Relaxed structures from a DFT study of Zn on Si's site in SiC (P63mc)

They can include metastable forms and reference structures, such as a clean host or a free molecule. Learned potentials proposed many of the starting structures, and made any amorphous part.

A periodic cell (C200Si199Zn, charge -2), relaxed in DD-r2SCAN (15.1% exact exchange):
400
Lattice="15.3472 0 0 -7.6736 13.291 0 0 0 20.0951" pbc="T T T"
Si 0 0.001 0.004
Si 3.068 -0.001 0
Si 6.138 0 0
Si 9.208 0 0
Si 12.278 -0.001 0
Si -1.534 2.659 0.005
Si 1.534 2.659 0.005
Si 4.604 2.66 0
Si 7.673 2.659 0.001
Si 10.742 2.66 0
Si -3.069 5.316 0.004
Si 0 5.316 0.005
Si 3.068 5.316 0.004
Si 6.138 5.317 0.002
Si 9.208 5.317 0.002
Si -4.605 7.975 0.002
Si -1.536 7.975 0
Si 1.536 7.975 0
Si 4.604 7.975 0.002
Si 7.673 7.975 0.002
Si -6.139 10.633 0.002
Si -3.071 10.633 0.001
Si 0 10.632 0
Si 3.07 10.633 0.001
Si 6.139 10.633 0.002
C 0 0.001 1.883
C 6.139 0 1.881
C 9.208 0 1.881
C -1.536 2.658 1.882
C 1.535 2.658 1.882
C 4.607 2.66 1.877
C 7.673 2.659 1.881
C 10.74 2.66 1.877
C -3.069 5.316 1.883
C 0 5.318 1.882
C 3.069 5.316 1.883
C 6.139 5.317 1.884
C 9.208 5.317 1.884
C -4.605 7.975 1.884
C -1.538 7.977 1.877
C 1.537 7.977 1.877
C 4.604 7.975 1.884
C 7.673 7.975 1.884
C -6.139 10.633 1.884
C -3.07 10.633 1.881
C 0 10.633 1.881
C 3.07 10.633 1.881
C 6.139 10.633 1.884
C -4.604 13.288 1.877
C 4.603 13.288 1.877
Si 0 1.775 2.526
Si 3.073 1.77 2.511
Si 6.138 1.773 2.514
Si 9.209 1.773 2.514
Si 12.274 1.77 2.511
Si -1.533 4.429 2.526
Si 1.532 4.429 2.526
Si 4.602 4.43 2.517
Si 7.673 4.43 2.515
Si 10.745 4.43 2.517
Si -3.068 7.087 2.517
Si 0 7.093 2.511
Si 3.067 7.087 2.517
Si 6.138 7.088 2.516
Si 9.209 7.088 2.516
Si -4.604 9.747 2.515
Si -1.535 9.746 2.514
Si 1.535 9.746 2.514
Si 4.604 9.747 2.515
Si 7.673 9.748 2.516
Si -6.14 12.408 2.517
Si -3.071 12.405 2.514
Si 0 12.405 2.513
Si 3.07 12.405 2.514
Si 6.139 12.408 2.517
C 0 1.773 4.404
C 3.082 1.765 4.379
C 6.142 1.772 4.399
C 9.205 1.772 4.399
C 12.264 1.765 4.379
C -1.534 4.43 4.404
C 1.533 4.43 4.404
C 4.604 4.43 4.402
C 7.673 4.431 4.403
C 10.743 4.43 4.402
C -3.069 7.089 4.402
C 0 7.104 4.379
C 3.069 7.089 4.402
C 6.138 7.089 4.403
C 9.208 7.089 4.403
C -4.605 9.747 4.403
C -1.536 9.75 4.399
C 1.535 9.75 4.399
C 4.604 9.747 4.403
C 7.673 9.747 4.403
C -6.139 12.406 4.402
C -3.068 12.403 4.399
C 0 12.405 4.399
C 3.067 12.403 4.399
C 6.138 12.406 4.402
Si 0 0.011 5.033
Si 3.072 0.004 5.027
Si 6.138 0 5.023
Si 9.208 0 5.023
Si 12.275 0.004 5.027
Si 4.601 2.654 5.027
Si 7.673 2.657 5.026
Si 10.745 2.654 5.027
Si -3.06 5.311 5.033
Si 3.06 5.311 5.033
Si 6.135 5.314 5.027
Si 9.211 5.314 5.027
Si -4.601 7.973 5.027
Si -1.53 7.975 5.027
Si 1.529 7.975 5.027
Si 4.6 7.973 5.027
Si 7.673 7.975 5.026
Si -6.139 10.637 5.027
Si -3.068 10.634 5.026
Si 0 10.633 5.023
Si 3.068 10.634 5.026
Si 6.138 10.637 5.027
Si 1.545 2.652 5.052
Si 13.801 2.652 5.052
Si 0 5.329 5.052
C 0 0.002 6.909
C 6.141 -0.001 6.906
C 9.205 -0.001 6.906
C 1.656 2.588 6.86
C 13.691 2.588 6.86
C 4.63 2.66 6.908
C 7.673 2.659 6.908
C 10.717 2.66 6.908
C -3.069 5.316 6.909
C 3.068 5.316 6.909
C 6.14 5.318 6.909
C 9.207 5.318 6.909
C 0 5.457 6.86
C -1.549 7.997 6.908
C 1.548 7.997 6.908
C 4.605 7.975 6.909
C 7.673 7.975 6.908
C 10.741 7.975 6.909
C -3.071 10.633 6.908
C 0 10.636 6.906
C 3.07 10.633 6.908
C 6.139 10.631 6.909
C 9.207 10.631 6.909
C -4.593 13.268 6.908
C 4.592 13.268 6.908
Si 1.547 0.908 7.522
Si 4.602 0.888 7.53
Si 7.673 0.887 7.533
Si 10.745 0.888 7.53
Si 13.8 0.908 7.522
Zn 0 3.544 7.542
Si 3.057 3.523 7.522
Si 6.141 3.542 7.534
Si 9.205 3.542 7.534
Si 12.29 3.523 7.522
Si -1.51 6.203 7.522
Si 1.51 6.203 7.522
Si 4.594 6.197 7.534
Si 7.673 6.202 7.535
Si 10.753 6.197 7.534
Si -3.069 8.865 7.534
Si 0 8.858 7.53
Si 3.068 8.865 7.534
Si 6.138 8.861 7.535
Si 9.209 8.861 7.535
Si -4.601 11.518 7.534
Si -1.536 11.519 7.533
Si 1.535 11.519 7.533
Si 4.6 11.518 7.534
Si 7.673 11.531 7.534
C 1.537 0.888 9.426
C 4.605 0.886 9.425
C 7.673 0.886 9.426
C 10.742 0.886 9.425
C 13.81 0.888 9.426
C 3.069 3.542 9.426
C 6.14 3.544 9.428
C 9.207 3.544 9.428
C 12.278 3.542 9.426
C -1.532 6.204 9.426
C 1.532 6.204 9.426
C 4.603 6.202 9.427
C 7.673 6.203 9.427
C 10.743 6.202 9.427
C -3.07 8.862 9.428
C 0 8.862 9.425
C 3.069 8.862 9.428
C 6.139 8.861 9.427
C 9.208 8.861 9.427
C -4.604 11.518 9.428
C -1.535 11.519 9.426
C 1.534 11.519 9.426
C 4.603 11.518 9.428
C 7.673 11.52 9.427
C 0 3.545 9.579
Si 0 0.012 10.035
Si 3.062 0.007 10.041
Si 6.136 0.002 10.042
Si 9.211 0.002 10.042
Si 12.285 0.007 10.041
Si 4.594 2.661 10.041
Si 7.673 2.66 10.044
Si 10.752 2.661 10.041
Si -3.059 5.311 10.035
Si 3.059 5.311 10.035
Si 6.136 5.316 10.043
Si 9.211 5.316 10.043
Si -4.602 7.973 10.043
Si -1.533 7.965 10.041
Si 1.532 7.965 10.041
Si 4.602 7.973 10.043
Si 7.673 7.975 10.044
Si -6.14 10.636 10.043
Si -3.071 10.632 10.044
Si 0 10.63 10.042
Si 3.07 10.632 10.044
Si 6.139 10.636 10.043
Si -1.513 2.671 10.052
Si 1.513 2.671 10.052
Si 0 5.292 10.052
C 0 0.002 11.931
C 3.071 -0.001 11.933
C 6.139 0 11.931
C 9.208 0 11.931
C 12.275 -0.001 11.933
C 4.606 2.657 11.933
C 7.673 2.658 11.932
C 10.741 2.657 11.933
C -3.069 5.316 11.931
C 3.068 5.316 11.931
C 6.138 5.316 11.931
C 9.208 5.316 11.931
C -4.604 7.975 11.931
C -1.535 7.977 11.933
C 1.534 7.977 11.933
C 4.603 7.975 11.931
C 7.673 7.975 11.931
C -6.139 10.633 11.931
C -3.069 10.633 11.932
C 0 10.634 11.931
C 3.069 10.633 11.932
C 6.139 10.633 11.931
C 1.549 2.65 11.956
C 13.797 2.65 11.956
C 0 5.334 11.956
Si 0 1.777 12.559
Si 3.07 1.772 12.566
Si 6.138 1.773 12.556
Si 9.209 1.773 12.556
Si 12.276 1.772 12.566
Si -1.531 4.428 12.559
Si 1.53 4.428 12.559
Si 4.6 4.43 12.555
Si 7.673 4.431 12.556
Si 10.747 4.429 12.555
Si -3.067 7.086 12.555
Si 0 7.09 12.566
Si 3.066 7.086 12.555
Si 6.137 7.088 12.556
Si 9.209 7.088 12.556
Si -4.604 9.747 12.556
Si -1.535 9.746 12.556
Si 1.535 9.746 12.556
Si 4.604 9.747 12.556
Si 7.673 9.748 12.556
Si -6.14 12.409 12.555
Si -3.071 12.406 12.556
Si 0 12.405 12.556
Si 3.071 12.406 12.556
Si 6.14 12.409 12.555
C 7.673 4.431 14.45
C 6.139 7.089 14.449
C 9.208 7.089 14.449
C -4.604 9.747 14.45
C 4.604 9.747 14.45
C 7.673 9.747 14.449
C 0 12.405 14.449
C 0 1.771 14.456
C 3.075 1.769 14.46
C 6.14 1.772 14.45
C 9.207 1.772 14.45
C 12.272 1.769 14.46
C -1.536 4.431 14.456
C 1.535 4.431 14.456
C 4.604 4.43 14.45
C 10.743 4.43 14.45
C -3.069 7.089 14.45
C 0 7.095 14.46
C 3.069 7.089 14.45
C -1.535 9.748 14.45
C 1.535 9.748 14.45
C -6.139 12.405 14.45
C -3.069 12.405 14.45
C 3.068 12.405 14.45
C 6.138 12.405 14.45
Si 0 0.002 15.07
Si 3.07 0 15.072
Si 6.139 0 15.069
Si 9.208 0 15.069
Si 12.277 0 15.072
Si -1.536 2.658 15.07
Si 1.535 2.658 15.07
Si 4.605 2.658 15.072
Si 7.673 2.658 15.069
Si 10.742 2.658 15.072
Si -3.069 5.316 15.07
Si 0 5.318 15.07
Si 3.068 5.316 15.07
Si 6.138 5.316 15.068
Si 9.209 5.316 15.068
Si -4.603 7.974 15.068
Si -1.535 7.976 15.072
Si 1.534 7.976 15.072
Si 4.603 7.974 15.068
Si 7.673 7.975 15.068
Si -6.139 10.634 15.068
Si -3.069 10.633 15.069
Si 0 10.633 15.069
Si 3.069 10.633 15.069
Si 6.139 10.634 15.068
C 0 -0.001 16.956
C 3.069 -0.001 16.957
C 6.139 0 16.954
C 9.208 0 16.954
C 12.277 -0.001 16.957
C -1.535 2.658 16.957
C 1.535 2.658 16.957
C 4.605 2.659 16.957
C 7.673 2.659 16.954
C 10.741 2.659 16.957
C -3.071 5.317 16.956
C 0 5.317 16.957
C 3.07 5.317 16.956
C 6.139 5.317 16.954
C 9.208 5.317 16.954
C -4.605 7.975 16.954
C -1.536 7.976 16.957
C 1.536 7.976 16.957
C 4.605 7.975 16.954
C 7.673 7.975 16.954
C -6.14 10.633 16.954
C -3.07 10.633 16.954
C 0 10.633 16.954
C 3.069 10.633 16.954
C 6.139 10.633 16.954
Si 1.534 0.887 17.585
Si 4.604 0.886 17.584
Si 7.673 0.887 17.583
Si 10.743 0.886 17.584
Si 13.813 0.887 17.585
Si 0 3.544 17.585
Si 3.069 3.545 17.585
Si 6.139 3.545 17.584
Si 9.208 3.545 17.584
Si 12.278 3.545 17.585
Si -1.535 6.202 17.585
Si 1.534 6.202 17.585
Si 4.604 6.203 17.584
Si 7.673 6.203 17.583
Si 10.743 6.203 17.584
Si -3.071 8.861 17.584
Si 0 8.861 17.584
Si 3.07 8.861 17.584
Si 6.139 8.861 17.583
Si 9.208 8.861 17.583
Si -4.605 11.518 17.584
Si -1.535 11.519 17.583
Si 1.535 11.519 17.583
Si 4.604 11.518 17.584
Si 7.673 11.519 17.584
C 1.534 0.886 19.473
C 4.604 0.886 19.472
C 7.673 0.887 19.472
C 10.743 0.886 19.472
C 13.812 0.886 19.473
C 0 3.544 19.473
C 3.069 3.545 19.473
C 6.14 3.546 19.472
C 9.207 3.546 19.472
C 12.277 3.545 19.473
C -1.535 6.203 19.473
C 1.535 6.203 19.473
C 4.604 6.203 19.474
C 7.673 6.203 19.473
C 10.742 6.203 19.474
C -3.071 8.861 19.472
C 0 8.861 19.472
C 3.071 8.861 19.472
C 6.139 8.861 19.473
C 9.208 8.861 19.473
C -4.605 11.518 19.472
C -1.535 11.519 19.472
C 1.535 11.519 19.472
C 4.604 11.518 19.472
C 7.673 11.519 19.474

A periodic cell (C200Si199Zn, net moment 2 μB), relaxed in r2SCAN:
400
Lattice="15.3893 0 0 -7.6947 13.3275 0 0 0 20.1545" pbc="T T T"
Si 0 0.001 0
Si 9.233 0.001 0
Si 12.311 0 0
Si -1.539 2.666 0
Si 10.772 2.666 0
Si -4.617 7.997 -0.001
Si -1.539 7.997 -0.001
Si -3.078 10.663 -0.001
Si 3.077 10.662 0
Si 6.155 10.662 0
C 4.616 2.523 1.816
C 2.953 5.403 1.816
C 6.279 5.403 1.815
C 9.235 0 1.89
C 12.311 0 1.889
C 15.387 0 1.89
C 1.536 2.664 1.889
C 7.697 2.664 1.889
C 10.773 2.665 1.89
C 13.849 2.665 1.89
C -3.078 5.333 1.888
C -0.014 5.335 1.886
C 9.247 5.335 1.886
C -4.616 7.998 1.888
C -1.541 7.998 1.888
C 1.529 8.007 1.886
C 4.616 8 1.889
C 7.704 8.007 1.886
C -6.155 10.662 1.888
C -3.078 10.661 1.888
C -0.002 10.662 1.888
C 3.078 10.664 1.89
C 6.155 10.664 1.89
C -4.621 13.315 1.886
C -1.536 13.315 1.886
Si -0.002 1.776 2.522
Si 3.069 1.776 2.528
Si 6.163 1.776 2.528
Si 9.235 1.776 2.522
Si 12.311 1.776 2.521
Si -1.544 4.438 2.524
Si 1.533 4.437 2.528
Si 7.7 4.437 2.528
Si 10.776 4.438 2.524
Si -3.078 7.109 2.521
Si -0.002 7.109 2.522
Si 3.08 7.116 2.528
Si 6.153 7.116 2.528
Si 9.235 7.109 2.522
Si -4.617 9.774 2.521
Si -1.54 9.774 2.521
Si 1.541 9.78 2.524
Si 4.616 9.776 2.522
Si 7.692 9.78 2.524
Si -6.163 12.438 2.524
Si -3.078 12.438 2.522
Si 0.006 12.438 2.524
Si 3.079 12.44 2.521
Si 6.154 12.44 2.521
Zn 4.616 4.443 2.58
C 0 1.778 4.417
C 3.079 1.779 4.419
C 6.153 1.779 4.419
C 9.233 1.778 4.417
C 12.311 1.777 4.416
C -1.54 4.443 4.417
C 1.541 4.444 4.419
C 7.692 4.444 4.419
C 10.772 4.443 4.417
C -3.078 7.108 4.416
C 0 7.108 4.417
C 3.078 7.106 4.419
C 6.155 7.106 4.419
C 9.233 7.108 4.417
C -4.617 9.774 4.416
C -1.54 9.774 4.416
C 1.539 9.774 4.417
C 4.616 9.774 4.417
C 7.694 9.774 4.417
C -6.157 12.439 4.417
C -3.078 12.439 4.417
C 0 12.439 4.417
C 3.077 12.439 4.416
C 6.155 12.439 4.416
C 4.616 4.443 4.55
Si -0.001 0.001 5.041
Si 3.079 0.003 5.042
Si 6.154 0.003 5.042
Si 9.233 0.001 5.041
Si 12.311 0 5.04
Si -1.539 2.665 5.041
Si 1.541 2.668 5.042
Si 7.691 2.668 5.042
Si 10.771 2.666 5.041
Si -3.078 5.332 5.041
Si 0.003 5.331 5.042
Si 9.23 5.331 5.042
Si -4.618 7.997 5.04
Si -1.539 7.997 5.04
Si 1.54 7.994 5.042
Si 4.616 7.993 5.042
Si 7.692 7.994 5.042
Si -6.156 10.662 5.041
Si -3.078 10.663 5.04
Si -0.001 10.662 5.041
Si 3.078 10.662 5.041
Si 6.155 10.662 5.041
Si 4.616 2.679 5.063
Si 3.089 5.325 5.063
Si 6.144 5.325 5.063
C 0 0 6.929
C 3.077 -0.001 6.931
C 6.155 -0.001 6.931
C 9.233 0 6.929
C 12.311 0 6.929
C -1.539 2.666 6.929
C 1.539 2.666 6.931
C 7.694 2.666 6.931
C 10.772 2.666 6.929
C -3.078 5.332 6.929
C -0.002 5.332 6.931
C 9.234 5.332 6.931
C -4.617 7.997 6.929
C -1.54 7.997 6.929
C 1.537 7.998 6.931
C 4.616 7.996 6.931
C 7.695 7.998 6.931
C -6.156 10.662 6.929
C -3.078 10.662 6.929
C -0.001 10.662 6.929
C 3.077 10.662 6.929
C 6.155 10.662 6.929
C 4.616 2.652 6.953
C 3.065 5.339 6.953
C 6.168 5.339 6.953
Si 1.539 0.889 7.56
Si 4.616 0.885 7.57
Si 7.693 0.889 7.56
Si 10.772 0.889 7.559
Si 13.85 0.889 7.559
Si 0 3.555 7.56
Si 3.079 3.555 7.567
Si 6.154 3.555 7.567
Si 9.232 3.555 7.56
Si 12.311 3.554 7.559
Si -1.54 6.22 7.56
Si 1.535 6.222 7.57
Si 4.616 6.218 7.567
Si 7.698 6.222 7.57
Si 10.772 6.22 7.56
Si -3.078 8.885 7.559
Si -0.001 8.886 7.56
Si 3.077 8.884 7.56
Si 6.155 8.884 7.56
Si 9.233 8.886 7.56
Si -4.618 11.551 7.56
Si -1.539 11.551 7.56
Si 1.538 11.551 7.559
Si 4.616 11.551 7.559
Si 7.694 11.551 7.559
C 1.539 0.888 9.456
C 4.616 0.884 9.463
C 7.694 0.888 9.456
C 10.772 0.889 9.455
C 13.85 0.889 9.455
C -0.001 3.555 9.456
C 3.076 3.554 9.462
C 6.156 3.554 9.462
C 9.233 3.555 9.456
C 12.311 3.554 9.455
C -1.54 6.22 9.455
C 1.534 6.223 9.463
C 4.616 6.221 9.462
C 7.699 6.223 9.463
C 10.773 6.22 9.455
C -3.078 8.885 9.454
C -0.001 8.886 9.455
C 3.077 8.885 9.456
C 6.156 8.885 9.456
C 9.234 8.886 9.455
C -4.618 11.55 9.455
C -1.539 11.55 9.455
C 1.538 11.551 9.455
C 4.616 11.551 9.455
C 7.694 11.551 9.455
Si 0 0 10.077
Si 3.077 -0.001 10.08
Si 6.156 -0.001 10.08
Si 9.233 0 10.077
Si 12.311 0 10.077
Si -1.539 2.666 10.077
Si 1.538 2.666 10.079
Si 4.616 2.664 10.08
Si 7.694 2.666 10.079
Si 10.772 2.666 10.077
Si -3.078 5.332 10.077
Si -0.002 5.332 10.08
Si 3.076 5.332 10.08
Si 6.157 5.332 10.08
Si 9.235 5.332 10.08
Si -4.617 7.997 10.077
Si -1.54 7.997 10.077
Si 1.537 7.998 10.08
Si 4.616 7.997 10.079
Si 7.695 7.998 10.08
Si -6.156 10.662 10.077
Si -3.078 10.662 10.077
Si -0.001 10.662 10.077
Si 3.077 10.662 10.077
Si 6.155 10.662 10.077
C -0.001 0 11.966
C 3.076 -0.001 11.968
C 6.156 -0.001 11.968
C 9.234 0 11.966
C 12.311 0 11.966
C -1.54 2.665 11.966
C 1.537 2.665 11.968
C 4.616 2.665 11.968
C 7.695 2.665 11.968
C 10.772 2.665 11.966
C -3.078 5.331 11.966
C -0.002 5.331 11.968
C 3.077 5.332 11.968
C 6.156 5.332 11.968
C 9.234 5.331 11.968
C -4.617 7.997 11.966
C -1.54 7.997 11.966
C 1.538 7.998 11.968
C 4.616 7.998 11.968
C 7.694 7.998 11.968
C -6.156 10.663 11.966
C -3.078 10.662 11.966
C 0 10.663 11.966
C 3.077 10.663 11.966
C 6.155 10.663 11.966
Si -0.001 1.777 12.596
Si 3.077 1.777 12.596
Si 6.156 1.777 12.596
Si 9.234 1.777 12.596
Si 12.311 1.777 12.596
Si -1.54 4.442 12.596
Si 1.538 4.443 12.596
Si 4.616 4.443 12.596
Si 7.695 4.443 12.596
Si 10.773 4.442 12.596
Si -3.078 7.108 12.596
Si -0.001 7.109 12.596
Si 3.077 7.109 12.596
Si 6.155 7.109 12.596
Si 9.233 7.109 12.596
Si -4.617 9.774 12.596
Si -1.539 9.774 12.596
Si 1.539 9.775 12.596
Si 4.616 9.775 12.596
Si 7.694 9.775 12.596
Si -6.157 12.439 12.596
Si -3.078 12.439 12.596
Si 0.001 12.439 12.596
Si 3.078 12.44 12.596
Si 6.155 12.44 12.596
C -0.002 1.777 14.492
C 3.077 1.777 14.491
C 6.156 1.777 14.491
C 9.234 1.777 14.492
C 12.311 1.777 14.492
C -1.541 4.442 14.491
C 1.538 4.442 14.491
C 4.616 4.443 14.49
C 7.695 4.442 14.491
C 10.773 4.442 14.491
C -3.078 7.108 14.492
C -0.001 7.109 14.491
C 3.077 7.109 14.491
C 6.155 7.109 14.491
C 9.233 7.109 14.491
C -4.618 9.774 14.492
C -1.539 9.774 14.492
C 1.539 9.776 14.491
C 4.616 9.775 14.492
C 7.694 9.776 14.491
C -6.158 12.439 14.491
C -3.078 12.439 14.491
C 0.001 12.439 14.491
C 3.078 12.44 14.492
C 6.155 12.44 14.492
Si -0.001 0 15.115
Si 3.076 0 15.111
Si 6.157 0 15.111
Si 9.234 0 15.115
Si 12.311 0 15.115
Si -1.54 2.665 15.115
Si 1.537 2.665 15.113
Si 4.616 2.666 15.111
Si 7.695 2.665 15.113
Si 10.773 2.665 15.115
Si -3.078 5.331 15.114
Si -0.002 5.33 15.111
Si 3.077 5.332 15.111
Si 6.155 5.332 15.111
Si 9.235 5.33 15.111
Si -4.617 7.997 15.113
Si -1.54 7.997 15.113
Si 1.539 7.999 15.111
Si 4.616 7.998 15.113
Si 7.694 7.999 15.111
Si -6.157 10.663 15.114
Si -3.078 10.662 15.113
Si 0 10.663 15.114
Si 3.078 10.663 15.115
Si 6.155 10.663 15.115
C -0.001 0 17.005
C 9.234 0 17.005
C 12.311 0 17.005
C -1.54 2.666 17.005
C 1.537 2.665 17.001
C 4.616 2.664 16.999
C 7.696 2.665 17.001
C 10.772 2.666 17.005
C -3.078 5.331 17.003
C -0.004 5.33 16.998
C 3.076 5.332 16.999
C 6.157 5.332 16.999
C 9.236 5.33 16.998
C -4.617 7.997 17.003
C -1.54 7.997 17.003
C 1.538 8 16.998
C 4.616 7.999 17.001
C 7.695 8 16.998
C -6.157 10.663 17.003
C -3.078 10.662 17.003
C 0 10.663 17.003
C 3.077 10.663 17.005
C 6.155 10.663 17.005
C -4.62 13.326 16.998
C -1.537 13.326 16.998
Si 1.538 0.889 17.633
Si 4.616 0.883 17.621
Si 7.694 0.889 17.633
Si 10.772 0.889 17.635
Si 13.85 0.889 17.635
Si -0.001 3.554 17.633
Si 3.076 3.553 17.627
Si 6.157 3.553 17.627
Si 9.233 3.554 17.633
Si 12.311 3.554 17.634
Si -1.54 6.22 17.632
Si 1.533 6.223 17.621
Si 4.616 6.222 17.627
Si 7.699 6.223 17.621
Si 10.773 6.22 17.632
Si -3.078 8.885 17.633
Si -0.001 8.886 17.632
Si 3.077 8.886 17.633
Si 6.155 8.886 17.633
Si 9.233 8.886 17.632
Si -4.618 11.55 17.632
Si -1.539 11.55 17.632
Si 1.539 11.551 17.634
Si 4.616 11.551 17.635
Si 7.694 11.551 17.634
C 1.539 0.889 19.53
C 4.616 0.874 19.507
C 7.694 0.889 19.53
C 10.772 0.889 19.531
C 13.85 0.889 19.531
C 0 3.555 19.53
C 3.076 3.553 19.52
C 6.157 3.553 19.52
C 9.233 3.555 19.53
C 12.311 3.554 19.531
C -1.541 6.22 19.528
C 1.525 6.228 19.507
C 4.616 6.222 19.52
C 7.707 6.228 19.507
C 10.774 6.221 19.528
C -3.078 8.885 19.53
C -0.002 8.887 19.528
C 3.077 8.885 19.53
C 6.155 8.885 19.53
C 9.235 8.887 19.528
C -4.618 11.549 19.528
C -1.539 11.549 19.528
C 1.539 11.551 19.531
C 4.616 11.551 19.531
C 7.694 11.551 19.531
Si 3.078 0 20.149
Si 6.155 0 20.149
Si 4.616 2.659 20.13
Si -0.001 5.332 20.149
Si 3.072 5.335 20.13
Si 6.161 5.335 20.129
Si 9.233 5.332 20.149
Si 1.538 7.997 20.149
Si 7.695 7.997 20.149
Si 1.54 2.667 20.152
Si 7.692 2.667 20.152
Si -3.078 5.331 20.152
Si 4.616 7.995 20.152
Si -6.157 10.663 20.152
Si 0 10.663 20.152
